Relaxed structures from a DFT study of the aqueous equilibrium [Ni(H2O)6]²⁺ + C10H12N2O8⁴⁻ ⇌ [Ni(C10H12N2O8)(H2O)]²⁻ + 5 H2O; ligand, in any protonation state: ethylenediaminetetraacetate

They can include metastable forms and fragments. Learned potentials proposed many of the starting structures.

A dissolved species (10 C, 12 H, 2 N, 1 Ni and 8 O atoms, charge -2, triplet), relaxed in B3LYP-D4 in a continuum of water:
33
pbc="F F F"
Ni 0.236 -1.146 -0.154
O 0.863 0.512 -3.829
C 0.471 0.101 -2.716
O 1.126 -0.69 -1.965
C -0.912 0.551 -2.239
N -1.22 0.225 -0.832
C -2.479 -0.518 -0.699
C -2.299 -1.997 -1.092
O -1.12 -2.482 -1.028
O -3.316 -2.645 -1.417
C -1.053 1.384 0.073
C 0.43 1.654 0.334
N 1.079 0.462 0.923
C 2.519 0.325 0.673
C 2.947 -1.155 0.672
O 2.046 -2.027 0.427
O 4.151 -1.418 0.875
C 0.742 0.275 2.349
C -0.333 -0.779 2.624
O -0.669 -1.543 1.664
O -0.796 -0.848 3.782
H -1.016 1.633 -2.42
H -1.638 0.053 -2.899
H -2.792 -0.508 0.355
H -3.294 -0.074 -1.295
H -1.521 2.289 -0.352
H -1.571 1.162 1.015
H 0.944 1.896 -0.606
H 0.532 2.529 0.998
H 2.749 0.72 -0.327
H 3.128 0.884 1.402
H 1.637 -0.053 2.899
H 0.429 1.228 2.804

A dissolved species (10 C, 14 H, 2 N, 1 Ni and 9 O atoms, charge -2, triplet), relaxed in B3LYP-D4 in a continuum of water:
36
pbc="F F F"
Ni -0.273 0.208 1.079
O 4.686 0.737 0.301
C 3.457 0.896 0.498
O 2.97 1.621 1.417
C 2.544 0.105 -0.451
N 1.127 0.505 -0.595
C 0.999 1.921 -1.001
C -0.265 2.618 -0.495
O -0.898 2.073 0.466
O -0.579 3.706 -1.022
C 0.53 -0.394 -1.626
C -0.989 -0.401 -1.615
N -1.486 -0.827 -0.293
C -1.286 -2.271 -0.041
C -0.093 -2.613 0.859
O 0.452 -1.662 1.508
O 0.252 -3.81 0.932
C -2.857 -0.397 0.017
C -3.059 -0.225 1.53
O -2.013 -0.019 2.231
O -4.223 -0.259 1.98
H 2.564 -0.937 -0.096
H 3.033 0.113 -1.441
H 1.83 2.497 -0.573
H 1.06 2.029 -2.096
H 0.904 -1.41 -1.439
H 0.89 -0.103 -2.628
H -1.35 -1.075 -2.412
H -1.39 0.598 -1.83
H -1.189 -2.823 -0.989
H -2.172 -2.679 0.469
H -3.612 -1.091 -0.386
H -3.033 0.588 -0.438
O 0.792 1.072 2.654
H 1.665 1.305 2.204
H 1.013 0.405 3.322

A dissolved species (10 C, 14 H, 2 N, 1 Ni and 9 O atoms, charge -2, triplet), relaxed in B3LYP-D4 in a continuum of water:
36
pbc="F F F"
Ni -0.798 -0.18 0.781
O 0.409 -1.611 1.618
C 0.765 -2.543 0.827
O 1.549 -3.467 1.127
C 0.153 -2.56 -0.579
N -0.56 -1.324 -0.966
C -1.928 -1.595 -1.429
C -2.883 -1.834 -0.25
O -2.54 -1.345 0.877
O -3.947 -2.451 -0.464
C 0.232 -0.457 -1.86
C 1.368 0.193 -1.087
N 0.911 1.01 0.075
C 2.094 1.205 0.942
C 1.974 2.072 2.205
O 3.063 2.503 2.653
O 0.848 2.284 2.746
C 0.352 2.302 -0.377
C -1.151 2.284 -0.659
O -1.835 1.327 -0.17
O -1.631 3.234 -1.312
H 0.943 -2.8 -1.308
H -0.551 -3.406 -0.59
H -1.97 -2.448 -2.126
H -2.306 -0.71 -1.963
H 0.658 -1.035 -2.699
H -0.437 0.298 -2.292
H 2.04 -0.586 -0.701
H 1.967 0.819 -1.771
H 2.425 0.213 1.286
H 2.921 1.629 0.346
H 0.886 2.677 -1.266
H 0.483 3.049 0.417
O -1.154 0.686 2.647
H -0.393 1.348 2.709
H -1.961 1.221 2.613

A dissolved species (10 C, 16 H, 2 N, 1 Ni and 10 O atoms, charge -2, triplet), relaxed in B3LYP-D4 in a continuum of water:
39
pbc="F F F"
Ni -1.052 -0.124 0.094
O -1.656 2.787 2.309
C -0.672 3.412 1.81
O -0.418 4.62 2.031
C 0.28 2.714 0.827
N 0.468 1.243 0.898
C 0.751 0.781 2.275
C 0.213 -0.613 2.609
O 0.619 -1.152 3.659
O -0.652 -1.126 1.826
C 1.605 0.936 -0.009
C 1.753 -0.541 -0.295
N 0.575 -1.12 -0.993
C 0.497 -0.633 -2.388
C -0.395 0.594 -2.592
O -1.205 0.909 -1.659
O -0.312 1.194 -3.683
C 0.746 -2.593 -0.921
C -0.178 -3.513 -1.734
O 0.304 -4.635 -2.019
O -1.351 -3.141 -2.041
H -0.083 2.956 -0.184
H 1.26 3.207 0.941
H 0.263 1.451 2.993
H 1.832 0.811 2.49
H 1.457 1.496 -0.942
H 2.545 1.306 0.437
H 1.905 -1.101 0.638
H 2.659 -0.695 -0.907
H 1.5 -0.42 -2.791
H 0.056 -1.412 -3.022
H 1.777 -2.85 -1.215
H 0.631 -2.891 0.133
O -2.54 -1.478 -0.511
O -2.681 0.861 0.983
H -2.859 -1.988 0.248
H -2.095 -2.147 -1.124
H -2.3 1.628 1.521
H -3.244 1.267 0.307

A dissolved species (10 C, 14 H, 2 N, 1 Ni and 9 O atoms, charge -2, triplet), relaxed in B3LYP-D4 in a continuum of water:
36
pbc="F F F"
Ni 0.663 -0.499 -0.768
O -0.283 2.115 -2.985
C -0.487 2.931 -2.037
O -0.592 4.173 -2.185
C -0.591 2.446 -0.583
N -0.865 1.018 -0.309
C -2.11 0.567 -0.965
C -2.122 -0.91 -1.363
O -1.005 -1.519 -1.418
O -3.222 -1.424 -1.658
C -0.968 0.879 1.173
C -0.839 -0.556 1.656
N 0.457 -1.12 1.231
C 1.603 -0.557 1.977
C 2.408 0.508 1.225
O 2.194 0.643 -0.023
O 3.254 1.158 1.873
C 0.5 -2.587 1.175
C 1.51 -3.075 0.125
O 1.795 -2.266 -0.819
O 1.961 -4.235 0.23
H -1.362 3.069 -0.097
H 0.369 2.701 -0.108
H -2.991 0.782 -0.337
H -2.243 1.116 -1.907
H -1.927 1.3 1.521
H -0.173 1.49 1.621
H -1.641 -1.185 1.248
H -0.938 -0.573 2.756
H 2.316 -1.362 2.213
H 1.274 -0.14 2.942
H 0.73 -3.035 2.155
H -0.485 -2.961 0.86
O 1.143 -0.003 -2.739
H 2.069 0.275 -2.805
H 0.597 0.835 -2.878

A dissolved species (10 C, 16 H, 2 N, 1 Ni and 10 O atoms, charge -2, triplet), relaxed in B3LYP-D4 in a continuum of water:
39
pbc="F F F"
Ni -0.907 0.414 0.244
O 0.024 1.86 1.383
C 0.786 2.659 0.743
O 1.315 3.677 1.235
C 1.029 2.358 -0.739
N 0.736 0.951 -1.066
C 0.656 0.714 -2.524
C -0.379 1.445 -3.391
O -1.289 2.163 -2.883
O -0.236 1.26 -4.624
C 1.819 0.079 -0.526
C 1.308 -1.316 -0.231
N 0.28 -1.297 0.85
C -0.622 -2.451 0.69
C -1.584 -2.264 -0.487
O -1.779 -1.07 -0.895
O -2.145 -3.273 -0.96
C 0.991 -1.315 2.146
C 0.218 -1.274 3.472
O -1.021 -1.02 3.517
O 0.926 -1.497 4.485
H 0.357 3.01 -1.313
H 2.065 2.626 -1.007
H 1.64 0.936 -2.976
H 0.477 -0.358 -2.686
H 2.211 0.536 0.391
H 2.657 0.031 -1.24
H 2.146 -1.972 0.056
H 0.86 -1.75 -1.133
H -0.056 -3.39 0.562
H -1.239 -2.556 1.593
H 1.671 -0.453 2.174
H 1.628 -2.216 2.191
O -2.206 1.89 -0.517
O -2.395 0.139 1.711
H -3.099 1.525 -0.605
H -3.076 -0.468 1.386
H -1.872 2.031 -1.46
H -1.896 -0.364 2.433

A dissolved species (10 C, 16 H, 2 N, 1 Ni and 10 O atoms, charge -2, triplet), relaxed in B3LYP-D4 in a continuum of water:
39
pbc="F F F"
Ni -0.004 0.477 1.06
O 0.856 -0.015 2.878
C 1.103 -1.263 2.985
O 1.515 -1.818 4.023
C 0.806 -2.128 1.755
N 0.918 -1.362 0.494
C 2.359 -1.345 0.119
C 2.729 -0.698 -1.231
O 3.007 -1.467 -2.181
O 2.774 0.569 -1.297
C 0.033 -1.884 -0.576
C -0.367 -0.789 -1.558
N -0.923 0.445 -0.921
C -2.364 0.293 -0.629
C -2.661 -0.502 0.642
O -1.749 -0.53 1.531
O -3.785 -1.029 0.763
C -0.712 1.561 -1.879
C -1.114 2.959 -1.377
O -0.458 3.44 -0.395
O -2.026 3.563 -1.981
H -0.229 -2.477 1.87
H 1.462 -3.013 1.749
H 2.716 -2.387 0.092
H 2.901 -0.815 0.915
H 0.526 -2.696 -1.136
H -0.853 -2.317 -0.099
H -1.101 -1.201 -2.271
H 0.502 -0.481 -2.146
H -2.897 -0.152 -1.486
H -2.798 1.289 -0.454
H 0.359 1.597 -2.116
H -1.264 1.349 -2.81
O 1.512 1.829 0.578
O -0.965 2.205 1.899
H -0.939 2.838 1.14
H 0.976 2.533 0.137
H 2.057 1.397 -0.149
H -1.903 2.026 2.062

A dissolved species (10 C, 12 H, 2 N, 1 Ni and 8 O atoms, charge -2, singlet), relaxed in B3LYP-D4 in a continuum of water:
33
pbc="F F F"
Ni 0.595 1.05 -0.018
O -1.914 -0.694 4.052
C -2.124 -0.535 2.818
O -3.177 -0.834 2.204
C -0.935 0.101 2.061
N -1.063 0.267 0.587
C -2.082 1.291 0.248
C -1.469 2.678 0.451
O -0.175 2.72 0.456
O -2.19 3.674 0.572
C -1.161 -1.041 -0.132
C 0.226 -1.666 -0.162
N 1.21 -0.652 -0.658
C 1.314 -0.67 -2.147
C 0.176 0.023 -2.918
O -0.283 1.093 -2.44
O -0.159 -0.505 -4.009
C 2.57 -0.759 -0.073
C 3.23 0.622 -0.143
O 2.406 1.617 -0.222
O 4.459 0.741 -0.095
H -0.043 -0.5 2.277
H -0.757 1.091 2.504
H -2.997 1.178 0.842
H -2.342 1.196 -0.815
H -1.532 -0.841 -1.143
H -1.876 -1.71 0.364
H 0.536 -1.97 0.845
H 0.239 -2.56 -0.802
H 2.229 -0.134 -2.435
H 1.423 -1.714 -2.474
H 3.18 -1.52 -0.582
H 2.485 -1.033 0.989

A dissolved species (10 C, 14 H, 2 N, 1 Ni and 9 O atoms, charge -2, singlet), relaxed in B3LYP-D4 in a continuum of water:
36
pbc="F F F"
Ni 0.437 0.843 0.781
O -0.772 -0.014 1.959
C -1.894 -0.525 1.6
O -2.657 -1.087 2.407
C -2.347 -0.43 0.139
N -1.367 0.103 -0.798
C -1.955 0.939 -1.837
C -2.705 2.199 -1.379
O -2.458 2.714 -0.244
O -3.524 2.678 -2.199
C -0.522 -0.935 -1.4
C 0.323 -1.696 -0.392
N 1.324 -0.839 0.319
C 2.47 -0.5 -0.581
C 2.546 0.981 -0.897
O 1.657 1.724 -0.333
O 3.422 1.414 -1.656
C 1.799 -1.569 1.522
C 2.709 -0.783 2.48
O 2.845 0.456 2.327
O 3.237 -1.48 3.39
H -3.234 0.218 0.16
H -2.709 -1.433 -0.159
H -1.142 1.298 -2.491
H -2.646 0.365 -2.487
H 0.126 -0.455 -2.148
H -1.137 -1.683 -1.942
H 0.858 -2.509 -0.909
H -0.31 -2.171 0.367
H 2.39 -1.056 -1.526
H 3.418 -0.799 -0.116
H 2.325 -2.483 1.202
H 0.919 -1.882 2.099
O -0.386 2.542 1.211
H 0.181 3.272 0.917
H -1.22 2.585 0.614

A dissolved species (10 C, 12 H, 2 N, 1 Ni and 8 O atoms, charge -2, singlet), relaxed in B3LYP-D4 in a continuum of water:
33
pbc="F F F"
Ni -0.711 0.062 0.89
O 3.105 -2.532 0.979
C 1.851 -2.38 0.956
O 1.05 -2.756 1.845
C 1.331 -1.707 -0.322
N -0.095 -1.281 -0.373
C -1.019 -2.436 -0.191
C -1.602 -2.449 1.214
O -1.569 -1.319 1.842
O -2.141 -3.468 1.665
C -0.343 -0.551 -1.661
C 0.285 0.83 -1.583
N -0.109 1.48 -0.293
C 0.992 2.311 0.259
C 2.024 1.534 1.098
O 3.215 1.937 1.036
O 1.592 0.606 1.829
C -1.349 2.292 -0.405
C -1.977 2.409 0.983
O -2.728 3.348 1.269
O -1.678 1.445 1.789
H 1.495 -2.418 -1.152
H 1.968 -0.839 -0.514
H -0.523 -3.388 -0.42
H -1.869 -2.324 -0.881
H -1.431 -0.466 -1.785
H 0.059 -1.12 -2.514
H 1.379 0.767 -1.609
H -0.027 1.451 -2.436
H 0.559 3.058 0.94
H 1.481 2.858 -0.56
H -1.145 3.28 -0.845
H -2.069 1.767 -1.052

A dissolved species (10 C, 12 H, 2 N, 1 Ni and 8 O atoms, charge -2, singlet), relaxed in B3LYP-D4 in a continuum of water:
33
pbc="F F F"
Ni -1.037 -0.416 -0.195
O -0.836 -0.884 2.473
C 0.333 -1.345 2.509
O 1.077 -1.395 3.524
C 0.883 -1.98 1.218
N 0.719 -1.191 -0.039
C 0.78 -2.126 -1.191
C -0.592 -2.79 -1.338
O -1.577 -2.142 -0.805
O -0.716 -3.854 -1.955
C 1.678 -0.046 -0.098
C 1.062 1.15 0.619
N -0.331 1.349 0.112
C -0.35 2.195 -1.119
C 0.144 1.528 -2.416
O 0.98 2.173 -3.103
O -0.366 0.42 -2.723
C -1.284 1.928 1.093
C -2.696 1.472 0.714
O -3.689 2.088 1.117
O -2.751 0.404 -0.014
H 1.95 -2.221 1.331
H 0.336 -2.925 1.099
H 0.968 -1.553 -2.108
H 1.575 -2.876 -1.07
H 2.638 -0.322 0.364
H 1.871 0.184 -1.151
H 1.665 2.055 0.454
H 1.009 0.977 1.699
H -1.391 2.49 -1.312
H 0.227 3.108 -0.911
H -1.064 1.522 2.089
H -1.217 3.025 1.134

A dissolved species (10 C, 14 H, 2 N, 1 Ni and 9 O atoms, charge -2, singlet), relaxed in B3LYP-D4 in a continuum of water:
36
pbc="F F F"
Ni 0.502 -0.156 0.922
O 0.318 4.202 -0.607
C 0.024 3.187 0.068
O 0.145 3.101 1.325
C -0.512 2.014 -0.768
N -0.966 0.783 -0.063
C -2.2 1.125 0.715
C -2.744 0.002 1.624
O -2.097 -0.256 2.686
O -3.812 -0.557 1.286
C -1.337 -0.265 -1.074
C -0.098 -0.852 -1.709
N 0.862 -1.239 -0.635
C 0.649 -2.611 -0.107
C 1.3 -2.688 1.274
O 1.442 -1.544 1.859
O 1.631 -3.77 1.768
C 2.266 -1.095 -1.107
C 2.819 0.338 -1.037
O 2.403 1.075 -0.105
O 3.698 0.639 -1.885
H 0.288 1.747 -1.467
H -1.354 2.398 -1.368
H -1.981 1.997 1.34
H -2.978 1.406 -0.01
H -1.897 -1.047 -0.548
H -2.003 0.17 -1.837
H 0.399 -0.122 -2.359
H -0.35 -1.725 -2.329
H -0.428 -2.795 0.015
H 1.056 -3.372 -0.791
H 2.344 -1.497 -2.128
H 2.921 -1.702 -0.465
O 0.234 0.829 2.54
H 0.149 1.77 2.192
H -0.692 0.509 2.785

A dissolved species (10 C, 12 H, 2 N, 1 Ni and 8 O atoms, charge -2, singlet), relaxed in B3LYP-D4 in a continuum of water:
33
pbc="F F F"
Ni -0.839 0.88 -0.141
O -2.201 -0.517 1.657
C -1.343 -0.734 2.551
O -1.574 -1.169 3.71
C 0.138 -0.533 2.181
N 0.416 0.633 1.301
C 0.391 1.901 2.083
C -0.926 2.645 1.886
O -1.6 2.31 0.838
O -1.265 3.54 2.67
C 1.682 0.453 0.522
C 1.471 -0.617 -0.539
N 0.135 -0.42 -1.2
C -0.65 -1.68 -1.289
C -0.053 -2.83 -2.128
O 1.08 -2.702 -2.653
O -0.794 -3.849 -2.203
C 0.204 0.273 -2.515
C -1.126 0.973 -2.786
O -1.804 1.274 -1.726
O -1.482 1.245 -3.937
H 0.755 -0.448 3.087
H 0.438 -1.451 1.661
H 1.184 2.569 1.715
H 0.578 1.715 3.149
H 1.909 1.417 0.05
H 2.519 0.187 1.189
H 2.279 -0.579 -1.28
H 1.486 -1.619 -0.096
H -0.808 -2.057 -0.27
H -1.641 -1.443 -1.698
H 0.465 -0.419 -3.326
H 0.979 1.053 -2.463

A dissolved species (10 C, 14 H, 2 N, 1 Ni and 9 O atoms, charge -2, singlet), relaxed in B3LYP-D4 in a continuum of water:
36
pbc="F F F"
Ni -0.655 -0.06 1.04
O -2.572 -2.507 -0.775
C -1.737 -2.885 -1.655
O -1.914 -3.876 -2.404
C -0.402 -2.145 -1.823
N -0.341 -0.769 -1.348
C -1.284 0.116 -2.019
C -1.915 1.208 -1.148
O -1.727 1.203 0.123
O -2.621 2.063 -1.711
C 1.041 -0.278 -1.394
C 1.244 1.053 -0.688
N 0.971 0.998 0.783
C 0.819 2.388 1.286
C 0.383 2.54 2.752
O -0.014 1.532 3.387
O 0.441 3.72 3.195
C 2.076 0.292 1.502
C 1.616 -0.994 2.16
O 0.371 -1.291 2.009
O 2.417 -1.695 2.791
H 0.339 -2.737 -1.259
H -0.115 -2.225 -2.891
H -2.134 -0.466 -2.4
H -0.835 0.616 -2.899
H 1.689 -1.044 -0.944
H 1.381 -0.146 -2.442
H 2.282 1.389 -0.842
H 0.598 1.827 -1.12
H 0.06 2.89 0.671
H 1.77 2.926 1.14
H 2.891 0.051 0.805
H 2.503 0.942 2.277
O -2.229 -1.147 1.34
H -2.345 -1.682 0.471
H -2.052 -1.808 2.029

A dissolved species (10 C, 12 H, 2 N, 1 Ni and 8 O atoms, charge -2, singlet), relaxed in B3LYP-D4 in a continuum of water:
33
pbc="F F F"
Ni 0.017 -0.027 1.246
O -0.839 2.328 0.969
C 0.008 2.896 0.231
O -0.131 4.012 -0.333
C 1.376 2.211 0.065
N 1.332 0.725 0.052
C 2.586 0.18 0.634
C 2.5 0.311 2.156
O 1.296 0.36 2.625
O 3.521 0.339 2.853
C 1.023 0.204 -1.316
C 0.242 -1.091 -1.202
N -0.895 -0.887 -0.247
C -1.992 -0.05 -0.794
C -2.775 -0.592 -2.011
O -2.487 -1.711 -2.505
O -3.682 0.184 -2.42
C -1.426 -2.143 0.348
C -1.801 -1.913 1.808
O -1.2 -0.921 2.38
O -2.593 -2.665 2.387
H 1.977 2.539 0.925
H 1.885 2.565 -0.844
H 2.668 -0.89 0.392
H 3.473 0.694 0.233
H 0.431 0.967 -1.837
H 1.951 0.059 -1.89
H -0.12 -1.417 -2.186
H 0.874 -1.887 -0.787
H -1.592 0.931 -1.07
H -2.714 0.13 0.015
H -2.278 -2.537 -0.218
H -0.633 -2.906 0.34

A dissolved species (10 C, 14 H, 2 N, 1 Ni and 9 O atoms, charge -2, singlet), relaxed in B3LYP-D4 in a continuum of water:
36
pbc="F F F"
Ni 0.454 1.169 0.18
O 4.21 0.158 0.539
C 3.043 0.373 0.191
O 2.159 0.937 0.945
C 2.553 0.036 -1.204
N 1.069 -0.061 -1.206
C 0.531 0.202 -2.56
C 0.629 1.653 -3.062
O 1.208 2.522 -2.364
O 0.1 1.847 -4.192
C 0.682 -1.435 -0.744
C -0.767 -1.545 -0.299
N -1.054 -0.724 0.889
C -0.869 -1.477 2.12
C -0.829 -0.696 3.442
O -1 -1.383 4.479
O -0.596 0.552 3.456
C -2.335 -0.049 0.792
C -2.342 1.055 -0.267
O -1.22 1.564 -0.635
O -3.432 1.444 -0.723
H 3.008 -0.892 -1.583
H 2.86 0.863 -1.856
H -0.527 -0.081 -2.583
H 1.057 -0.447 -3.28
H 1.343 -1.701 0.092
H 0.883 -2.146 -1.563
H -0.987 -2.611 -0.11
H -1.436 -1.245 -1.117
H -1.637 -2.269 2.232
H 0.102 -1.997 2.066
H -3.175 -0.737 0.576
H -2.563 0.446 1.749
O -0.017 2.284 1.693
H -0.291 1.583 2.392
H -0.813 2.808 1.514

A dissolved species with 12 outer waters (10 C, 36 H, 2 N, 1 Ni and 20 O atoms, charge -2, triplet), relaxed in B3LYP-D4 in a continuum of water:
69
pbc="F F F"
Ni 0.285 -0.084 -0.193
O -0.397 1.212 -1.647
C 0.495 1.942 -2.181
O 0.254 2.85 -3.011
C 1.949 1.72 -1.774
N 2.168 0.593 -0.845
C 2.826 1.018 0.399
C 1.831 1.68 1.364
O 0.589 1.468 1.158
O 2.283 2.348 2.318
C 2.749 -0.599 -1.509
C 1.683 -1.34 -2.32
N 0.556 -1.751 -1.449
C -0.746 -1.898 -2.114
C -1.899 -1.583 -1.15
O -1.627 -0.903 -0.11
O -3.054 -1.967 -1.449
C 0.882 -2.915 -0.599
C 1.167 -2.579 0.862
O 0.987 -1.383 1.247
O 1.547 -3.51 1.611
H 2.547 1.594 -2.69
H 2.287 2.658 -1.31
H 3.671 1.702 0.217
H 3.219 0.132 0.918
H 3.161 -1.255 -0.732
H 3.58 -0.313 -2.174
H 1.284 -0.689 -3.108
H 2.141 -2.214 -2.812
H -0.819 -1.168 -2.932
H -0.889 -2.9 -2.547
H 1.744 -3.467 -1.004
H 0.038 -3.621 -0.592
O -2.116 4.281 -2.533
H -1.294 3.802 -2.779
H -2.488 3.712 -1.827
O 2.253 4.471 -3.963
H 1.533 3.886 -3.62
H 1.789 5.204 -4.394
O -1.886 2.286 1.964
H -2.239 1.382 2.168
H -0.941 2.105 1.741
O -4.737 0.233 -0.78
H -4.221 -0.579 -0.964
H -4.055 0.942 -0.734
O -3.624 -3.273 -3.791
H -3.379 -2.79 -2.964
H -3.227 -2.752 -4.505
O -2.777 2.242 -0.681
H -1.979 1.832 -1.085
H -2.525 2.354 0.266
O -1.497 3.316 4.466
H -1.728 2.986 3.56
H -2.212 2.999 5.039
O 1.351 -3.066 4.362
H 0.81 -2.249 4.349
H 1.476 -3.251 3.402
O -2.603 -0.33 2.408
H -2.379 -0.613 1.493
H -1.786 -0.524 2.926
O 0.78 1.693 4.573
H -0.011 2.28 4.604
H 1.299 2.014 3.8
O -0.155 -0.751 3.683
H 0.312 -0.922 2.833
H 0.187 0.122 4.001
O 1.832 -6.071 0.67
H 2.015 -6.603 1.459
H 1.73 -5.149 1.009

A dissolved species with 12 outer waters (10 C, 36 H, 2 N, 1 Ni and 20 O atoms, charge -2, triplet), relaxed in B3LYP-D4 in a continuum of water:
69
pbc="F F F"
Ni -0.207 0.103 -0.765
O -0.115 1.353 -2.402
C 1.024 1.873 -2.638
O 1.266 2.651 -3.585
C 2.165 1.547 -1.677
N 1.859 0.498 -0.681
C 2.067 0.963 0.697
C 0.898 1.842 1.16
O -0.216 1.704 0.566
O 1.08 2.621 2.128
C 2.468 -0.809 -1.023
C 1.698 -1.477 -2.166
N 0.273 -1.665 -1.801
C -0.683 -1.679 -2.918
C -2.05 -1.124 -2.488
O -2.097 -0.474 -1.389
O -3.029 -1.3 -3.243
C 0.071 -2.795 -0.875
C -0.017 -2.393 0.592
O -0.24 -1.176 0.863
O 0.11 -3.296 1.459
H 3.054 1.277 -2.267
H 2.407 2.489 -1.162
H 3.015 1.511 0.82
H 2.091 0.097 1.374
H 2.451 -1.441 -0.125
H 3.523 -0.688 -1.318
H 1.74 -0.852 -3.067
H 2.173 -2.442 -2.411
H -0.313 -1.021 -3.717
H -0.815 -2.685 -3.348
H 0.862 -3.552 -0.995
H -0.882 -3.296 -1.102
O -0.757 -0.25 3.414
H -0.6 -0.498 2.474
H -1.013 0.7 3.428
O -2.446 2.765 -2.731
H -3.198 2.142 -2.867
H -1.643 2.196 -2.662
O 2.562 -2.645 2.871
H 1.726 -2.889 2.431
H 2.323 -1.867 3.43
O -2.543 3.134 0.06
H -2.513 3.116 -0.924
H -1.699 2.711 0.333
O -0.918 3.756 -4.908
H -1.626 3.516 -4.275
H -0.12 3.352 -4.493
O -4.14 0.803 -0.079
H -3.445 0.249 -0.506
H -3.671 1.653 0.083
O -1.069 -2.996 3.977
H -1.111 -2.021 4.02
H -0.648 -3.147 3.102
O -4.617 0.984 -2.891
H -4.139 0.14 -3.065
H -4.681 1.001 -1.912
O 1.784 -0.51 4.457
H 0.868 -0.375 4.113
H 2.248 0.341 4.285
O 1.164 -5.774 0.919
H 1.959 -5.806 1.471
H 0.784 -4.877 1.082
O 3.033 1.936 3.906
H 2.97 2.543 4.659
H 2.365 2.264 3.254
O -1.271 2.496 3.542
H -1.119 2.794 4.451
H -0.432 2.697 3.061

A dissolved species with 12 outer waters (10 C, 38 H, 2 N, 1 Ni and 21 O atoms, charge -2, triplet), relaxed in B3LYP-D4 in a continuum of water:
72
pbc="F F F"
Ni -0.181 0.11 -0.388
O 1.187 -1.255 0.34
C 1.372 -2.273 -0.395
O 2.133 -3.227 -0.102
C 0.61 -2.368 -1.713
N -0.186 -1.173 -2.059
C -1.605 -1.499 -2.267
C -2.341 -1.654 -0.932
O -1.809 -1.097 0.085
O -3.431 -2.264 -0.911
C 0.427 -0.356 -3.128
C 1.643 0.383 -2.591
N 1.339 1.272 -1.428
C 2.626 1.541 -0.747
C 2.665 2.416 0.512
O 3.823 2.663 0.934
O 1.606 2.827 1.071
C 0.687 2.521 -1.874
C -0.834 2.448 -1.939
O -1.404 1.481 -1.335
O -1.439 3.362 -2.541
H 1.331 -2.604 -2.511
H -0.05 -3.244 -1.625
H -1.741 -2.406 -2.878
H -2.092 -0.666 -2.793
H 0.742 -0.986 -3.978
H -0.33 0.343 -3.504
H 2.396 -0.345 -2.262
H 2.102 0.974 -3.402
H 3.054 0.573 -0.45
H 3.336 1.994 -1.462
H 1.077 2.849 -2.852
H 0.904 3.318 -1.151
O -0.342 1.15 1.385
H 0.315 1.893 1.282
H -1.244 1.544 1.554
O -5.135 -0.57 0.548
H -4.602 -1.271 0.112
H -4.806 0.259 0.131
O -3.966 1.711 -0.533
H -3.053 1.543 -0.878
H -4.269 2.464 -1.087
O -3.956 -0.222 3.05
H -4.425 -0.401 2.199
H -3.187 -0.839 3.034
O -4.114 3.852 -2.305
H -4.532 3.653 -3.156
H -3.151 3.651 -2.436
O -2.795 2.06 1.963
H -3.186 1.291 2.445
H -3.279 2.063 1.105
O 2.703 -1.039 2.594
H 2.959 -1.979 2.721
H 2.189 -1.071 1.748
O 2.587 -5.37 -1.753
H 3.394 -5.152 -2.242
H 2.417 -4.576 -1.19
O 3.169 -3.773 2.365
H 4.098 -4.018 2.234
H 2.82 -3.596 1.455
O 5.053 0.296 1.855
H 4.241 -0.187 2.133
H 4.709 1.141 1.497
O 0.33 -0.107 3.695
H 0.072 0.358 2.86
H 1.191 -0.523 3.46
O -1.722 -1.877 2.739
H -0.983 -1.355 3.119
H -1.73 -1.647 1.781
O 1.672 2.566 3.891
H 1.699 2.722 2.921
H 1.242 1.694 3.976

A dissolved species with 12 outer waters (10 C, 38 H, 2 N, 1 Ni and 21 O atoms, charge -2, triplet), relaxed in B3LYP-D4 in a continuum of water:
72
pbc="F F F"
Ni -0.018 -0.309 0.273
O 1.372 -1.689 0.883
C 1.704 -2.537 0.005
O 2.568 -3.433 0.187
C 0.992 -2.508 -1.346
N 0.18 -1.297 -1.585
C -1.192 -1.621 -1.998
C -2.068 -1.979 -0.798
O -1.653 -1.643 0.355
O -3.168 -2.543 -1.017
C 0.858 -0.313 -2.455
C 1.978 0.377 -1.695
N 1.51 1.081 -0.464
C 2.715 1.344 0.352
C 2.573 2.085 1.683
O 3.671 2.433 2.203
O 1.444 2.305 2.196
C 0.804 2.332 -0.817
C -0.7 2.174 -1.011
O -1.258 1.141 -0.515
O -1.309 3.089 -1.606
H 1.736 -2.647 -2.146
H 0.345 -3.398 -1.365
H -1.227 -2.435 -2.739
H -1.65 -0.736 -2.46
H 1.282 -0.802 -3.349
H 0.112 0.41 -2.805
H 2.729 -0.364 -1.39
H 2.487 1.093 -2.362
H 3.179 0.376 0.591
H 3.453 1.908 -0.245
H 1.241 2.796 -1.715
H 0.908 3.05 0.006
O -0.286 0.332 2.217
H 0.289 1.137 2.28
H -1.213 0.614 2.431
O -3.33 -1.872 2.527
H -2.689 -1.865 1.774
H -4.188 -1.792 2.069
O -5.137 -1.293 0.375
H -4.496 -1.838 -0.145
H -5.996 -1.41 -0.058
O 3.174 -5.34 -1.679
H 2.957 -4.621 -1.036
H 3.978 -5.036 -2.126
O -3.913 2.546 -2.216
H -2.972 2.794 -2.025
H -4.172 2.087 -1.388
O 3.858 -3.367 2.606
H 3.388 -3.399 1.735
H 4.489 -4.101 2.571
O -3.566 0.61 -4.104
H -3.722 1.319 -3.425
H -3.991 0.938 -4.91
O -2.882 0.86 2.861
H -3.295 1.13 2.009
H -3.086 -0.104 2.902
O 1.224 3.711 4.567
H 2.173 3.763 4.805
H 1.255 3.213 3.716
O -3.893 1.21 0.261
H -4.324 0.325 0.237
H -2.969 1.084 -0.062
O 4.062 3.56 4.644
H 3.914 3.125 3.764
H 4.384 2.851 5.221
O -4.511 -1.926 -3.4
H -4.01 -2.173 -2.593
H -4.187 -1.026 -3.628
O 6.118 1.944 1.091
H 5.225 2.112 1.482
H 6.741 2.16 1.801
